Relaxed structures: amorphous Hf54Ti35Ta11 oxide

A learned potential made each cell by melting and quenching, and DFT then relaxed it at 0 K.

A cell of the glass, with its volume free (Hf17O66Ta4Ti11), relaxed in r2SCAN+rVV10:
98
Lattice="10.5266 0 0 0 10.5266 0 0 0 10.5266" pbc="T T T"
O 1.712 6.012 0.091
O 3.097 2.132 0.321
O 3.947 4.444 0.549
O 9.584 5.398 0.515
Ti 5.464 5.628 0.482
Hf 8.611 7.266 0.605
O 4.331 7.351 0.672
O 8.353 1.403 0.776
Hf 2.007 4.144 0.909
O 3.813 10.435 1.25
Ta 5.209 9.016 1.428
O 5.502 2.402 1.505
O 0.06 3.146 1.616
O 6.498 0.041 1.673
O 9.459 8.867 1.714
O 1.068 0.475 1.812
O 6.833 8.05 1.892
O 1.641 8.265 2.051
Ta 3.976 1.674 2.276
O 5.804 5.461 2.25
O 7.855 3.571 2.466
Ti 7.709 1.45 2.569
O 2.38 2.8 2.581
Hf 9.46 4.695 2.635
O 2.152 5.446 2.596
O 8.736 6.543 2.589
Ti 0.368 9.383 2.618
O 4.34 8.088 3.049
Ti 2.664 7.203 3.109
Hf 0.718 1.869 3.338
Hf 8.035 8.439 3.445
O 4.363 3.297 3.616
Hf 6.178 4.021 3.59
O 8.339 10.471 3.588
O 4.234 0.583 3.749
O 9.288 2.025 3.7
O 6.504 1.9 3.945
O 0.474 3.973 3.912
O 9.95 8.392 4.119
O 0.498 0.056 4.332
Hf 2.68 4.231 4.29
O 6.22 9.29 4.41
O 3.636 6.143 4.522
O 1.761 7.82 4.631
Hf 5.329 7.358 4.833
O 7.402 7.225 4.928
Ti 5.682 0.428 4.99
O 9.098 4.97 5
Ti 9.034 0.793 5.224
O 1.736 2.473 5.198
O 6.054 5.074 5.226
Ti 0.368 8.953 5.611
O 1.523 5.325 5.729
O 4.052 8.707 5.734
Ta 0.11 3.994 5.93
O 7.42 0.72 6.019
O 3.706 3.887 6.129
O 9.395 2.409 6.271
Hf 2.671 7.002 6.311
O 4.502 0.726 6.371
Hf 8.435 6.326 6.407
O 9.842 10.242 6.574
O 4.739 6.663 6.726
O 9.921 7.754 6.672
O 1.838 8.963 6.858
Ti 2.801 2.486 7.08
O 6.529 3.065 7.163
Hf 5.302 4.655 7.241
Ti 3.492 9.82 7.162
O 9.9 5.111 7.384
O 1.293 3.256 7.454
O 7.491 8.34 7.509
Ti 7.948 2.116 7.582
O 6.988 5.836 7.672
O 1.866 6.48 8.116
O 2.732 0.788 8.243
Hf 9.113 9.131 8.251
O 4.054 3.256 8.418
O 4.138 8.587 8.354
O 8.13 0.491 8.605
Hf 5.972 7.507 8.572
O 8.736 3.111 8.864
O 4.631 5.999 9.056
Hf 0.226 5.617 9.21
O 9.76 7.389 9.335
O 5.857 1.287 9.582
O 0.26 0.81 9.69
Hf 2.94 7.281 9.682
O 0.847 3.738 9.834
O 1.996 8.977 9.929
Ta 4.929 2.827 10.066
O 6.237 4.144 10.063
O 8.271 9.149 10.118
O 5.804 9.184 10.132
Hf 2.085 0.345 10.226
O 6.888 6.698 10.227
Ti 7.188 0.118 10.294
Hf 9.858 2.401 10.297

A cell of the glass, with its volume free (Hf18O68Ta4Ti11), relaxed in r2SCAN+rVV10:
101
Lattice="10.512 0 0 0 10.512 0 0 0 10.512" pbc="T T T"
Hf 5.711 7.018 0.005
O 10.082 3.779 0.065
O 6.159 4.851 0.066
Hf 1.789 7.845 0.076
O 8.443 10.436 0.068
Ta 4.88 3.314 0.389
O 0.101 6.347 0.455
O 2.17 9.917 0.615
O 2.417 6.078 1.126
O 8.175 2.864 1.193
O 1.527 3.228 1.257
O 3.743 1.861 1.37
O 5.917 8.596 1.425
Hf 9.766 9.825 1.467
O 6.12 0.728 1.604
O 0.155 1.202 1.678
O 8.415 5.399 1.657
Ti 10.058 3.002 1.794
O 5.064 6.128 1.82
Ti 2.085 1.655 2.005
O 0.719 8.313 1.976
Hf 4.365 10.002 1.984
O 5.685 3.524 2.139
O 8.764 8.121 2.097
Ti 3.433 6.29 2.59
Hf 10.027 6.502 2.562
O 3.411 8.142 2.731
Hf 7.122 2.031 2.754
Hf 6.779 5.333 2.778
O 8.382 0.164 2.87
O 0.132 4.423 3.043
Hf 7.093 8.695 3.106
O 2.758 0.062 3.213
O 9.098 2.448 3.639
O 1.661 6.382 3.648
O 1.912 2.526 3.669
O 5.514 9.803 3.737
O 6.493 6.995 3.772
Hf 1.633 8.583 3.789
O 3.713 4.786 3.885
O 8.687 5.699 4.017
O 5.529 1.807 4.089
O 6.987 3.83 4.107
O 0.51 10.295 4.051
Hf 1.732 4.512 4.539
O 10.223 7.739 4.486
Ti 8.885 4.074 4.698
Hf 9.333 0.567 4.831
O 8.067 9.279 4.894
Hf 2.051 0.987 5.023
Hf 4.92 3.489 5.028
Hf 5.886 0.27 5.434
O 3.928 0.423 5.694
O 7.673 1.325 5.728
O 0.255 1.771 5.797
O 0.019 4.391 5.751
O 2.027 8.736 5.752
O 3.111 2.916 5.868
Ta 9.122 8.105 6.058
O 5.569 4.941 6.206
O 8.091 3.896 6.351
O 1.992 5.693 6.357
O 7.948 6.672 6.367
O 6.16 9.036 6.483
O 9.765 9.937 6.607
O 5.544 2.171 6.762
O 3.934 7.343 7.049
O 2.042 0.81 7.075
O 0.086 7.188 7.122
Ti 6.92 5.375 7.233
Ta 2.103 7.562 7.215
Ti 3.828 1.53 7.332
Ti 0.409 5.205 7.348
Ti 7.548 2.331 7.45
Ti 0.689 1.948 7.765
Ta 5.235 8.44 7.903
O 9.328 1.926 7.954
O 4.325 10.219 8.081
O 8.64 8.427 8.152
O 7.341 0.603 8.323
O 1.085 3.74 8.335
O 5.998 6.589 8.374
O 7.249 3.871 8.526
O 9.438 5.426 8.599
O 2.074 8.854 8.666
Hf 9.295 10.329 8.665
O 1.593 6.339 8.925
O 3.11 1.776 9.012
O 0.629 0.685 9.106
Ti 9.411 7.221 9.329
O 6.303 8.806 9.447
Ti 2.823 10.499 9.458
O 5.727 2.135 9.769
Hf 6.399 0.224 10.148
O 3.895 7.611 10.058
O 10.317 8.785 10.078
O 3.431 4.193 10.171
Hf 8.226 4.592 10.239
O 7.93 6.729 10.162
Hf 1.445 4.694 10.29
O 4.424 10.317 10.489

A cell of the glass, with its volume free (Hf18O70Ta4Ti12), relaxed in r2SCAN+rVV10:
104
Lattice="10.7112 0 0 0 10.7112 0 0 0 10.7112" pbc="T T T"
O 9.354 2.912 0.088
O 4.426 1.059 0.249
O 2.147 1.924 0.33
O 8.131 5.231 0.276
O 4.049 9.266 0.298
Hf 10.442 9.805 0.295
O 4.628 3.832 0.437
Ti 6.317 5.997 0.378
Hf 0.734 3.461 0.502
O 0.356 5.466 0.737
Hf 9.348 6.783 0.763
Ta 8.2 1.491 0.885
Hf 7.004 8.988 0.974
O 1.687 9.839 1.09
O 2.441 6.95 1.302
Ta 3.765 2.501 1.441
O 6.766 0.284 1.514
O 9.793 0.651 1.625
O 9.112 8.801 1.562
O 5.062 5.986 1.666
O 7.351 7.02 1.835
O 2.449 3.958 1.873
Hf 3.178 8.703 2.028
O 7.866 2.595 2.365
O 5.286 8.598 2.393
O 0.214 2.902 2.478
Ti 1.082 6.434 2.617
O 5.204 2.048 2.727
O 9.975 6.785 2.735
O 2.77 1.835 3.042
Ti 5.661 6.753 3.202
O 7.436 9.461 3.17
Ti 10.344 1.28 3.405
O 3.629 10.176 3.439
O 0.806 10.603 3.353
Hf 5.775 10.552 3.432
O 1.802 7.92 3.542
Ti 8.602 8.095 3.47
Ti 1.796 3.442 3.668
Hf 6.556 3.094 3.884
O 5.76 4.955 3.879
O 1.271 5.22 3.861
Ta 2.253 0.511 4.434
O 4.164 6.945 4.355
O 7.172 7.198 4.436
O 6.644 1.173 4.685
O 0.997 1.98 4.725
O 9.305 0.745 4.773
O 9.481 8.793 4.768
O 8.294 3.301 5.051
O 3.091 3.575 5.059
O 5.722 9.383 5.252
Hf 4.367 5.163 5.528
Hf 2.325 7.806 5.559
O 3.814 0.696 5.757
O 5.592 3.372 5.79
O 9.418 6.034 5.839
O 1.551 9.98 5.761
Ti 6.624 7.684 6.202
Hf 7.934 1.35 6.254
O 2.504 5.97 6.272
O 0.488 7.788 6.328
Hf 10.255 9.794 6.291
Ta 9.18 4.304 6.439
O 0.235 3.824 6.465
O 5.703 6.265 6.602
Ti 4.818 10.029 6.695
O 8.175 10.206 6.848
Hf 4.279 2.365 6.886
O 3.639 8.627 6.871
O 10.159 1.039 7.114
O 8.06 7.553 7.318
O 5.943 0.962 7.372
Ti 9.948 6.992 7.446
O 2.235 2.294 7.528
O 3.851 4.367 7.488
O 8.162 2.916 7.598
Hf 1.756 4.479 7.643
O 5.976 8.807 7.757
O 9.961 8.856 8.121
O 8.993 5.218 8.2
Ti 0.662 1.671 8.258
O 0.706 6.121 8.382
Hf 7.926 9.237 8.641
O 4.037 10.574 8.631
O 4.679 2.602 8.875
O 0.328 3.234 9.076
Hf 4.419 8.36 9.176
Ti 5.575 0.994 9.431
Hf 8.042 3.884 9.447
Ti 4.306 4.453 9.405
O 3.86 6.409 9.352
O 2.385 8.538 9.368
O 0.816 0.254 9.474
O 6.197 4.903 9.463
O 2.345 4.528 9.724
O 6.376 10.05 9.844
Hf 1.819 6.702 10.045
O 7.026 2.109 10.076
O 8.251 7.947 10.149
O 8.789 10.635 10.132
Hf 2.713 10.679 10.248
O 5.873 7.61 10.453
O 0.158 7.852 10.618

A cell of the glass, with its volume free (Hf18O65Ta2Ti12), relaxed in r2SCAN+rVV10:
97
Lattice="10.7357 0 0 0 10.7357 0 0 0 10.7357" pbc="T T T"
Hf 7.24 8.115 0.05
O 0.033 10.117 -0.001
O 2.224 4.044 0.106
O 5.658 9.338 0.133
O 10.324 4.595 0.234
O 5.192 3.864 0.499
O 1.49 1.75 0.797
Hf 7.394 2.82 0.824
O 6.074 6.551 0.804
O 0.716 7.107 0.93
O 3.019 9.702 1.01
O 8.209 9.71 1.03
Ti 9.917 6.127 1.143
Ta 4.66 10.588 1.059
Hf 3.535 2.873 1.158
O 3.273 6.02 1.61
O 5.898 1.682 1.672
O 8.346 7.25 1.7
Hf 1.557 10.73 1.985
O 7.613 4.303 2.249
O 3.428 1.112 2.296
O 8.351 1.709 2.253
O 10.428 10.226 2.624
Hf 6.838 6.184 2.718
O 9.922 5.544 2.829
Hf 8.848 8.925 2.932
O 5.431 10.272 2.854
O 3.301 3.566 3.075
Ti 6.752 0.907 3.199
O 1.153 1.283 3.513
O 10.418 3.12 3.464
Hf 3.4 5.678 3.617
Hf 9.802 1.163 3.691
O 5.203 6.425 3.702
O 2.538 9.89 3.739
Ti 8.865 4.127 3.936
O 1.427 5.046 3.855
O 7.285 7.954 3.911
O 8.142 10.543 3.894
O 10.182 7.857 3.959
Hf 3.961 0.659 4.241
Hf 1.62 3.101 4.251
O 2.27 7.283 4.252
O 7.686 5.515 4.434
O 5.711 1.601 4.456
Ti 0.22 6.313 4.487
O 8.364 2.451 4.802
Ti 2.7 8.742 5.175
O 9.867 4.909 5.329
O 2.878 1.786 5.489
Ti 7.273 7.055 5.551
O 4.311 9.881 5.551
O 10.088 0.571 5.706
O 3.81 5.172 5.696
O 1.19 3.414 6.203
O 1.225 9.089 6.213
O 0.661 6.381 6.326
O 7.095 10.6 6.42
O 8.566 7.804 6.538
Hf 8.337 1.513 6.641
O 6.672 5.534 6.602
O 5.839 7.819 6.57
Ti 5.672 9.678 6.816
O 3.327 7.64 6.863
Ti 0.039 10.347 7.139
Ti 2.162 2.14 7.242
Hf 4.722 6.012 7.151
Hf 0.004 4.656 7.33
O 9.151 3.26 7.39
O 6.765 2.422 7.565
O 1.44 0.517 7.725
Hf 1.554 7.512 7.702
Hf 7.523 4.368 8.028
O 3.619 2.499 8.123
O 9.162 5.712 8.113
O 9.387 0.458 8.16
O 5.026 10.616 8.217
O 10.542 8.616 8.306
Ti 8.628 7.503 8.357
O 5.463 4.477 8.461
O 0.806 3.005 8.653
O 1.277 5.721 8.688
Hf 5.327 1.69 8.822
O 7.01 6.825 9.101
O 7.973 9.21 9.163
O 4.096 6.201 9.449
O 1.978 8.031 9.667
Hf 8.748 0.157 10.138
O 7.051 1.307 10.063
O 7.439 4.285 10.068
Ti 5.65 5.308 10.179
O 9.403 7.354 10.248
Ti 0.263 8.434 10.235
Ta 0.465 2.988 10.48
O 4.216 1.338 10.56
O 9.507 2.074 10.643
Hf 2.431 6.13 10.6

A cell of the glass, with its volume free (Hf17O66Ta4Ti11), relaxed in r2SCAN+rVV10:
98
Lattice="10.5095 0 0 0 10.5095 0 0 0 10.5095" pbc="T T T"
O 1.363 9.147 0.016
O 0.373 4.855 0.068
O 1.302 2.426 0.187
O 8.033 6.741 0.479
Hf 2.136 0.519 0.59
O 5.391 6.023 0.616
Ti 5.151 8.907 0.589
Ti 10.031 9.143 0.612
O 2.68 5.522 0.683
O 6.01 2.703 0.778
O 6.225 10.37 0.943
O 10.484 7.34 0.996
O 0.027 0.388 1.466
O 3.887 1.462 1.528
Hf 9.532 5.585 1.505
O 7.578 4.53 1.588
O 3.777 7.9 1.563
Hf 1.471 3.818 1.663
Ti 6.837 6.463 1.879
Ta 5.646 1.274 2.012
Ti 3.97 5.873 1.964
O 8.821 9.203 2.028
O 9.765 3.582 2.078
O 6.341 8.177 2.329
O 7.825 1.408 2.489
O 3.409 4.049 2.468
O 2.38 10.3 2.528
O 0.737 5.441 2.719
Ta 9.293 0.228 2.95
O 1.46 2.304 3.052
O 8.407 6.232 3.149
O 5.528 5.668 3.232
Hf 8.103 3.301 3.286
Hf 3.033 8.588 3.368
O 5.979 2.796 3.486
O 3.166 6.375 3.611
O 1.212 8.052 3.552
O 5.401 10.465 3.575
Ti 4.234 3.262 3.895
Ti 1.843 0.892 4.025
Ti 6.446 8.961 4.106
O 0.176 10.348 4.263
O 3.655 1.622 4.372
O 9.389 2.123 4.383
O 8.237 9.657 4.399
Hf 1.199 6.317 4.463
O 4.721 8.168 4.498
O 8.222 4.342 5.076
Ti 8.401 6.26 5.068
O 2.864 9.87 5.077
Hf 4.739 6.247 5.234
O 6.864 7.255 5.212
O 9.952 7.29 5.18
O 0.525 4.524 5.325
O 3.961 4.203 5.391
Ti 4.461 0.171 5.541
O 1.229 1.645 5.76
Hf 9.697 9.27 5.847
Ta 10.312 2.962 5.877
O 2.591 6.805 5.923
O 6.158 9.863 5.854
O 5.995 4.977 6.44
O 9.39 0.626 6.719
O 4.252 1.496 6.796
O 8.811 5.913 6.93
O 0.972 9.329 6.994
O 4.779 7.268 7.096
O 6.768 2.652 7.292
Hf 2.728 8.21 7.288
O 8.365 8.572 7.256
O 4.156 9.63 7.345
O 9.078 3.197 7.401
Hf 4.742 3.419 7.407
Ta 7.566 4.574 7.49
Hf 6.308 8.666 7.523
Hf 0.913 0.803 7.698
O 0.882 2.917 7.781
Hf 8.032 1.254 8.14
O 3.721 4.887 8.206
O 6.902 6.621 8.3
O 6.416 0.078 8.431
Ti 4.382 0.593 8.712
O 0.345 6.916 8.669
O 2.421 0.649 8.924
Hf 8.853 7.093 8.875
O 6.101 4.392 8.96
Hf 4.935 6.226 9
O 10.035 1.119 9.095
O 4.571 2.26 9.113
O 3.113 7.419 9.075
O 8.644 4.843 9.282
Hf 10.24 3.204 9.408
O 5.646 8.266 9.517
O 9.011 8.953 9.699
O 8.192 2.45 9.828
Hf 1.513 6.95 10.241
Ti 7.084 3.774 10.446
O 3.947 10.07 10.367

A cell of the glass, with its volume free (Hf17O66Ta4Ti11), relaxed in r2SCAN+rVV10:
98
Lattice="10.4926 0 0 0 10.4926 0 0 0 10.4926" pbc="T T T"
O 5.428 8.218 0.149
O 2.542 1.514 0.423
O 9.976 8.473 0.451
O 7.839 2.063 0.554
O 7.926 4.499 0.592
O 7.71 7.069 0.633
O 0.39 5.699 0.934
O 5.776 0.131 1.248
O 10.131 1.175 1.204
O 5.569 3.124 1.203
O 3.276 7.359 1.166
O 5.525 5.666 1.405
Hf 1.132 7.438 1.482
Hf 9.428 3.304 1.607
Ti 8.657 8.269 1.716
O 3.263 3.866 1.844
Ti 4.932 7.371 1.847
Ti 7.371 5.601 1.992
Hf 1.43 1.105 2.056
O 1.627 9.505 2.1
Hf 6.493 1.587 2.291
O 8.18 9.869 2.286
O 0.801 3.117 2.567
O 9.9 7.484 2.752
O 8.905 4.9 2.909
O 8.386 2.183 2.955
O 3.186 0.703 3.132
Ta 4.623 4.197 3.055
O 6.994 7.274 3.079
O 4.772 8.698 3.204
O 6.575 4.623 3.407
Ti 3.023 9.499 3.364
O 1.816 7.199 3.52
O 4.458 6.205 3.605
O 5.2 2.452 3.724
Hf 8.907 0.426 3.825
O 0.412 1.05 3.971
O 6.823 0.645 4.216
Ti 0.8 3.096 4.421
O 3.447 4.152 4.59
Ti 0.143 7.596 4.562
O 10.08 9.283 4.657
Ta 5.941 7.529 4.756
Hf 8.087 4.768 4.851
O 9.624 3.175 4.975
Hf 2.874 6.136 5.036
O 2.196 9.585 5.074
O 1.226 4.756 5.24
O 9.385 6.392 5.215
Ti 5.895 1.606 5.514
O 7.121 3.123 5.561
O 4.201 7.839 5.577
O 7.067 8.692 5.64
O 1.737 2.105 5.736
O 8.991 0.632 5.825
O 6.375 5.957 5.767
O 4.58 0.304 5.998
O 1.208 7.075 6.031
Hf 0.587 0.27 6.058
Ti 3.461 9.474 6.448
Ti 0.058 5.544 6.719
Hf 8.615 2.461 6.813
O 4.884 3.308 6.806
Hf 2.788 3.429 6.82
O 8.968 4.561 6.821
O 3.525 5.411 6.884
O 6.939 1.014 6.984
O 10.065 9.387 7.275
Hf 7.917 9.648 7.267
O 2.171 0.039 7.384
Ti 5.274 4.963 7.543
O 10.228 1.574 7.742
O 1.072 4.24 7.657
O 3.046 8.234 7.811
O 6.161 8.969 8.284
O 0.031 6.392 8.417
O 8.452 7.947 8.484
O 2.873 2.314 8.554
O 6.98 5.232 8.604
O 8.073 2.746 8.716
O 4.838 6.63 8.755
Hf 10.43 8.376 8.951
Ti 2.336 0.623 9.17
O 5.029 4.141 9.248
Hf 6.798 7.162 9.286
O 8.028 10.476 9.283
O 5.544 1.82 9.535
Ta 3.636 7.926 9.527
Hf 0.776 4.887 9.645
O 3.795 9.935 9.586
O 0.675 10.426 9.562
Hf 9.507 1.322 9.715
Hf 5.948 10.42 9.817
Ta 6.764 3.428 9.882
O 2.652 4.715 9.909
O 1.712 7.726 9.913
O 10.284 3.236 10.197
Hf 3.725 3.156 10.477
